Relaxed crystal structures

Sn2Ta2O7 (I-42d), relaxed in HSE06:
{"group": "I-42d", "cell": {"a": 7.519, "c": 10.627}, "sites": [["Sn", "8d", 0.0191, 0.25, 0.125], ["Ta", "8d", 0.5009, 0.25, 0.125], ["O", "4a", 0, 0, 0], ["O", "8c", 0, 0, 0.3141], ["O", "16e", 0.3076, 0.3191, 0.0041]]}

Ba2Ta2O7 (Cmcm), relaxed in HSE06:
{"group": "Cmcm", "cell": {"a": 4.028, "b": 27.663, "c": 5.864}, "sites": [["Ba", "4c", 0, 0.7075, 0.25], ["Ba", "4c", 0, 0.448, 0.25], ["Ta", "4c", 0, 0.0558, 0.25], ["Ta", "4c", 0, 0.8408, 0.25], ["O", "4a", 0, 0, 0], ["O", "4c", 0, 0.5491, 0.25], ["O", "4c", 0, 0.3499, 0.25], ["O", "8f", 0, 0.9003, -0.0012], ["O", "8f", 0, 0.7952, 0.0224]]}

Ba2Sr2O(O2)3 (P4/mmm), relaxed in HSE06:
{"group": "P4/mmm", "cell": {"a": 3.705, "c": 12.942}, "sites": [["Sr", "1a", 0, 0, 0], ["Sr", "1b", 0, 0, 0.5], ["Ba", "2h", 0.5, 0.5, 0.2362], ["O", "1c", 0.5, 0.5, 0], ["O", "2g", 0, 0, 0.186], ["O", "2g", 0, 0, 0.2979], ["O", "2h", 0.5, 0.5, 0.4434]]}

Ra2Ba2O(O2)3 (P4/nmm), relaxed in HSE06:
{"group": "P4/nmm", "origin": 2, "cell": {"a": 3.894, "c": 26.547}, "sites": [["Ba", "2c", 0.25, 0.25, 0.0506], ["Ba", "2c", 0.25, 0.25, 0.3042], ["Ra", "2c", 0.25, 0.25, 0.8269], ["Ra", "2c", 0.25, 0.25, 0.566], ["O", "2c", 0.25, 0.25, 0.9489], ["O", "2c", 0.25, 0.25, 0.1482], ["O", "2c", 0.25, 0.25, 0.203], ["O", "2c", 0.25, 0.25, 0.4059], ["O", "2c", 0.25, 0.25, 0.4611], ["O", "2c", 0.25, 0.25, 0.7236], ["O", "2c", 0.25, 0.25, 0.6686]]}

Ra2Ba2O(O2)3 (P4/mmm), relaxed in HSE06:
{"group": "P4/mmm", "cell": {"a": 3.882, "c": 13.424}, "sites": [["Ba", "1a", 0, 0, 0], ["Ba", "1b", 0, 0, 0.5], ["Ra", "2h", 0.5, 0.5, 0.2401], ["O", "1c", 0.5, 0.5, 0], ["O", "2g", 0, 0, 0.1912], ["O", "2g", 0, 0, 0.2994], ["O", "2h", 0.5, 0.5, 0.4456]]}

Ra2Ba2O(O2)3 (P4/nmm), relaxed in HSE06:
{"group": "P4/nmm", "origin": 2, "cell": {"a": 5.483, "c": 13.522}, "sites": [["Ra", "2c", 0.25, 0.25, 0.2323], ["Ra", "2c", 0.25, 0.25, 0.7499], ["Ba", "2a", 0.75, 0.25, 0], ["Ba", "2b", 0.75, 0.25, 0.5], ["O", "2c", 0.25, 0.25, 0.0224], ["O", "2c", 0.25, 0.25, 0.4465], ["O", "2c", 0.25, 0.25, 0.5545], ["O", "4f", 0.75, 0.25, 0.1914], ["O", "4f", 0.75, 0.25, 0.299]]}

Ra2Ba2O(O2)3 (P4/nmm), relaxed in HSE06:
{"group": "P4/nmm", "origin": 2, "cell": {"a": 5.447, "c": 13.93}, "sites": [["Ba", "2c", 0.25, 0.25, 0.2272], ["Ba", "2c", 0.25, 0.25, 0.7374], ["Ra", "2a", 0.75, 0.25, 0], ["Ra", "2b", 0.75, 0.25, 0.5], ["O", "2c", 0.25, 0.25, 0.0406], ["O", "2c", 0.25, 0.25, 0.4507], ["O", "2c", 0.25, 0.25, 0.5557], ["O", "4f", 0.75, 0.25, 0.1937], ["O", "4f", 0.75, 0.25, 0.2984]]}

Ra2Ba2O(O2)3 (Pmma), relaxed in HSE06:
{"group": "Pmma", "cell": {"a": 5.471, "b": 5.458, "c": 13.672}, "sites": [["Ra", "2e", 0.25, 0, 0.868], ["Ra", "2f", 0.25, 0.5, 0.1287], ["Ba", "2e", 0.25, 0, 0.365], ["Ba", "2f", 0.25, 0.5, 0.6194], ["O", "2e", 0.25, 0, 0.1562], ["O", "2e", 0.25, 0, 0.5714], ["O", "2e", 0.25, 0, 0.6779], ["O", "2f", 0.25, 0.5, 0.323], ["O", "2f", 0.25, 0.5, 0.4292], ["O", "2f", 0.25, 0.5, 0.8213], ["O", "2f", 0.25, 0.5, 0.9281]]}
